Relaxed structures: P42/nmc HfO2(101) on P63mc GaN(10-10)

3 cells of HfO2(101) on 4 of GaN(10-10), with [10-1] along [1-210]; the film is strained by +1.6% and −3.1% in the plane and +1.5% along its normal. The learned potential PET-MAD placed the film on the substrate, for up to three pairs of terminations. DFT then relaxed up to 6 Å on each side of the interface, with the rest of the substrate held and the rest of the film rigid, and the same atoms of each slab alone.

The interface (56 Ga, 42 Hf, 56 N and 84 O atoms), relaxed in r2SCAN+rVV10:
238
Lattice="6.3647 0 0 0 10.3655 0 0 0 51.84" pbc="T T F"
N 0.001 3.224 6.543
N 3.183 3.224 6.543
N 0.001 8.407 6.543
N 3.183 8.407 6.543
Ga 3.181 5.015 6.807
Ga 6.364 5.015 6.807
Ga 3.181 10.198 6.807
Ga 6.364 10.198 6.807
Ga 1.593 2.605 7.348
Ga 4.775 2.605 7.348
Ga 1.593 7.788 7.348
Ga 4.775 7.788 7.348
N 1.591 0.658 7.422
N 4.773 0.658 7.422
N 1.591 5.841 7.422
N 4.773 5.841 7.422
N 1.592 3.223 9.268
N 4.774 3.223 9.268
Ga 1.59 5.163 9.322
Ga 4.773 5.163 9.322
N 1.592 8.406 9.268
N 4.774 8.406 9.268
Ga 1.59 10.346 9.322
Ga 4.773 10.346 9.322
N 3.181 0.646 10.186
N 6.363 0.646 10.186
Ga 0.001 2.606 10.176
Ga 3.184 2.606 10.176
N 3.181 5.829 10.186
N 6.363 5.829 10.186
Ga 0.001 7.788 10.176
Ga 3.184 7.788 10.176
Ga 0 0 12.024
Ga 3.182 0 12.024
N 0 3.23 12.024
N 3.182 3.23 12.024
Ga 0 5.183 12.024
Ga 3.182 5.183 12.024
N 0 8.413 12.024
N 3.182 8.413 12.024
N 1.591 0.639 12.943
N 4.774 0.639 12.943
Ga 1.591 2.591 12.943
Ga 4.774 2.591 12.943
N 1.591 5.822 12.943
N 4.774 5.822 12.943
Ga 1.591 7.774 12.943
Ga 4.774 7.774 12.943
Ga 1.591 0 14.78
Ga 4.774 0 14.78
N 1.591 3.23 14.78
N 4.774 3.23 14.78
Ga 1.591 5.183 14.78
Ga 4.774 5.183 14.78
N 1.591 8.413 14.78
N 4.774 8.413 14.78
N 0 0.639 15.699
N 3.182 0.639 15.699
Ga 0 2.591 15.699
Ga 3.182 2.591 15.699
N 0 5.822 15.699
N 3.182 5.822 15.699
Ga 0 7.774 15.699
Ga 3.182 7.774 15.699
Ga 0 0 17.536
Ga 3.182 0 17.536
N 0 3.23 17.536
N 3.182 3.23 17.536
Ga 0 5.183 17.536
Ga 3.182 5.183 17.536
N 0 8.413 17.536
N 3.182 8.413 17.536
N 1.591 0.639 18.455
N 4.774 0.639 18.455
Ga 1.591 2.591 18.455
Ga 4.774 2.591 18.455
N 1.591 5.822 18.455
N 4.774 5.822 18.455
Ga 1.591 7.774 18.455
Ga 4.774 7.774 18.455
N 1.637 3.247 20.247
Ga 1.592 0.006 20.313
Ga 4.77 0.01 20.325
N 4.787 3.243 20.258
Ga 1.592 5.198 20.314
Ga 4.78 5.2 20.299
N 1.563 8.423 20.275
N 4.732 8.425 20.3
Ga 0.04 2.569 21.078
Ga 3.207 2.593 21.168
N 3.191 5.832 21.235
N 6.363 5.846 21.239
Ga 3.13 7.78 21.196
Ga 6.335 7.793 21.175
N 0.007 0.626 21.257
N 3.177 0.64 21.27
N 0.066 3.235 22.823
N 3.281 3.242 22.997
N 6.321 8.468 23.02
Ga 3.291 5.181 23.099
Ga 6.286 5.151 23.108
N 2.995 8.44 23.06
Ga 0.048 0.048 23.184
Ga 3.127 0.051 23.17
Ga 4.883 2.483 23.74
Ga 1.622 2.71 23.798
Ga 1.418 7.553 23.819
Ga 4.677 7.831 23.786
N 1.639 5.655 23.977
N 4.777 5.962 24.036
N 4.774 0.575 24.101
N 1.605 0.809 24.132
O 5.588 3.458 25.117
O 0.453 7.15 25.641
O 4.306 8.42 25.573
O 1.634 3.243 25.683
Hf 1.546 5.263 26.089
O 0.258 10.042 26.161
O 3.601 1.694 26.326
Hf 4.629 10.281 26.328
Hf 1.536 1.302 26.393
O 3.526 4.878 26.402
Hf 4.695 6.622 26.565
Hf 4.697 3.301 26.745
O 2.575 6.938 27.044
Hf 1.25 8.451 26.989
O 2.612 9.96 27.111
O 6.107 5.068 27.283
O 6.111 1.826 27.437
O 5.802 8.118 27.772
O 4.624 10.292 28.627
O 2.013 1.635 28.694
O 4.416 6.38 28.657
O 4.495 3.349 28.82
O 1.776 4.982 28.918
O 1.737 8.471 29.067
Hf 5.754 1.596 29.473
Hf 5.829 5.03 29.469
Hf 2.755 10.264 29.54
Hf 2.679 6.66 29.61
Hf 2.612 3.317 29.708
Hf 5.835 8.557 29.715
O 0.385 3.254 30.144
O 0.401 10.313 30.136
O 0.27 6.732 30.207
O 3.922 1.523 30.51
O 3.94 8.478 30.464
O 3.918 5.007 30.567
O 2.426 3.293 31.686
O 2.426 6.748 31.686
O 2.426 10.203 31.686
O 6.058 1.56 31.994
O 6.058 5.015 31.994
O 6.058 8.471 31.994
Hf 3.721 1.565 32.579
Hf 0.569 3.289 32.6
Hf 3.721 5.02 32.579
Hf 0.569 6.744 32.6
Hf 3.721 8.475 32.579
Hf 0.569 10.199 32.6
O 4.594 3.293 33.188
O 4.594 6.748 33.188
O 4.594 10.204 33.188
O 1.863 1.559 33.494
O 1.863 5.014 33.494
O 1.863 8.469 33.494
O 0.366 3.293 34.661
O 0.366 6.748 34.661
O 0.366 10.203 34.661
O 3.998 1.56 34.97
O 3.998 5.015 34.97
O 3.998 8.471 34.97
Hf 1.661 1.565 35.555
Hf 4.874 3.289 35.575
Hf 1.661 5.02 35.555
Hf 4.874 6.744 35.575
Hf 1.661 8.475 35.555
Hf 4.874 10.199 35.575
O 2.534 3.293 36.163
O 2.534 6.748 36.163
O 2.534 10.204 36.163
O 6.168 1.559 36.469
O 6.168 5.014 36.469
O 6.168 8.469 36.469
O 4.67 3.293 37.637
O 4.67 6.748 37.637
O 4.67 10.203 37.637
O 1.938 1.56 37.945
O 1.938 5.015 37.945
O 1.938 8.471 37.945
Hf 5.965 1.565 38.53
Hf 5.965 5.02 38.53
Hf 5.965 8.475 38.53
Hf 2.814 3.289 38.551
Hf 2.814 6.744 38.551
Hf 2.814 10.199 38.551
O 0.474 3.293 39.139
O 0.474 6.748 39.139
O 0.474 10.204 39.139
O 4.108 1.559 39.445
O 4.108 5.014 39.445
O 4.108 8.469 39.445
O 2.611 3.287 40.612
O 2.611 6.743 40.612
O 2.611 10.198 40.612
O 6.197 1.564 40.897
O 6.197 5.019 40.897
O 6.197 8.474 40.897
Hf 3.836 1.562 41.54
Hf 0.734 3.292 41.475
Hf 3.836 5.017 41.54
Hf 0.734 6.747 41.475
Hf 3.836 8.472 41.54
Hf 0.734 10.202 41.475
O 4.743 3.29 42.155
O 4.743 6.745 42.155
O 4.743 10.2 42.155
O 1.965 1.561 42.394
O 1.965 5.016 42.394
O 1.965 8.471 42.394
O 0.501 3.289 43.514
O 0.501 6.744 43.514
O 0.501 10.199 43.514
O 4.028 1.562 43.846
O 4.028 5.017 43.846
O 4.028 8.472 43.846
Hf 5.052 3.289 44.378
Hf 5.052 6.744 44.378
Hf 5.052 10.199 44.378
Hf 1.719 1.561 44.488
Hf 1.719 5.016 44.488
Hf 1.719 8.472 44.488
O 2.546 3.29 45.206
O 2.546 6.745 45.206
O 2.546 10.2 45.206
O 6.132 1.562 45.3
O 6.132 5.018 45.3
O 6.132 8.473 45.3

The strained slab of P42/nmc HfO2(101) alone (42 Hf and 84 O atoms), relaxed in r2SCAN+rVV10:
126
Lattice="6.3647 0 0 0 10.3655 0 0 0 33.6" pbc="T T F"
O 0.413 3.304 7.076
O 0.413 6.759 7.076
O 0.413 10.214 7.076
O 3.993 1.576 7.166
O 3.993 5.031 7.166
O 3.993 8.486 7.166
Hf 4.825 3.304 7.883
Hf 4.825 6.759 7.883
Hf 4.825 10.214 7.883
Hf 1.497 1.575 7.988
Hf 1.497 5.031 7.988
Hf 1.497 8.486 7.988
O 2.523 3.303 8.523
O 2.523 6.758 8.523
O 2.523 10.214 8.523
O 6.035 1.577 8.845
O 6.035 5.032 8.845
O 6.035 8.487 8.845
O 4.576 3.304 9.977
O 4.576 6.76 9.977
O 4.576 10.215 9.977
O 1.788 1.576 10.205
O 1.788 5.031 10.205
O 1.788 8.486 10.205
Hf 2.697 3.303 10.827
Hf 2.697 6.758 10.827
Hf 2.697 10.214 10.827
Hf 5.803 1.575 10.886
Hf 5.803 5.03 10.887
Hf 5.803 8.485 10.886
O 0.345 3.303 11.463
O 0.345 6.758 11.463
O 0.345 10.213 11.463
O 3.922 1.578 11.749
O 3.922 5.033 11.749
O 3.922 8.488 11.749
O 2.425 3.307 12.919
O 2.425 6.762 12.919
O 2.425 10.217 12.919
O 6.057 1.574 13.228
O 6.057 5.029 13.228
O 6.057 8.484 13.228
Hf 3.72 1.578 13.813
Hf 0.569 3.302 13.834
Hf 3.72 5.034 13.813
Hf 0.569 6.758 13.834
Hf 3.72 8.489 13.813
Hf 0.569 10.213 13.834
O 4.593 3.307 14.422
O 4.593 6.762 14.422
O 4.593 10.217 14.422
O 1.863 1.573 14.727
O 1.863 5.028 14.727
O 1.863 8.483 14.727
O 0.365 3.307 15.895
O 0.365 6.762 15.895
O 0.365 10.217 15.895
O 3.997 1.574 16.203
O 3.997 5.029 16.203
O 3.997 8.484 16.203
Hf 1.66 1.578 16.789
Hf 4.874 3.302 16.809
Hf 1.66 5.034 16.789
Hf 4.874 6.758 16.809
Hf 1.66 8.489 16.789
Hf 4.874 10.213 16.809
O 2.533 3.307 17.397
O 2.533 6.762 17.397
O 2.533 10.217 17.397
O 6.167 1.573 17.703
O 6.167 5.028 17.703
O 6.167 8.483 17.703
O 4.67 3.307 18.87
O 4.67 6.762 18.87
O 4.67 10.217 18.87
O 1.937 1.574 19.179
O 1.937 5.029 19.179
O 1.937 8.484 19.179
Hf 5.965 1.578 19.764
Hf 2.813 3.302 19.785
Hf 5.965 5.034 19.764
Hf 2.813 6.758 19.785
Hf 5.965 8.489 19.764
Hf 2.813 10.213 19.785
O 0.473 3.307 20.373
O 0.473 6.762 20.373
O 0.473 10.217 20.373
O 4.107 1.573 20.678
O 4.107 5.028 20.678
O 4.107 8.483 20.678
O 2.611 3.301 21.846
O 2.611 6.756 21.846
O 2.611 10.212 21.846
O 6.197 1.578 22.13
O 6.197 5.033 22.13
O 6.197 8.488 22.13
Hf 0.733 3.305 22.709
Hf 0.733 6.761 22.709
Hf 0.733 10.216 22.709
Hf 3.836 1.576 22.773
Hf 3.836 5.031 22.773
Hf 3.836 8.486 22.773
O 4.743 3.304 23.389
O 4.743 6.759 23.389
O 4.743 10.214 23.389
O 1.965 1.575 23.627
O 1.965 5.03 23.627
O 1.965 8.485 23.627
O 0.5 3.303 24.748
O 0.5 6.758 24.748
O 0.5 10.213 24.748
O 4.028 1.576 25.08
O 4.028 5.031 25.08
O 4.028 8.486 25.08
Hf 5.052 3.303 25.612
Hf 5.052 6.758 25.612
Hf 5.052 10.213 25.612
Hf 1.718 1.575 25.722
Hf 1.718 5.03 25.722
Hf 1.718 8.485 25.722
O 2.546 3.303 26.44
O 2.546 6.759 26.44
O 2.546 10.214 26.44
O 6.131 1.576 26.534
O 6.131 5.031 26.534
O 6.131 8.486 26.534
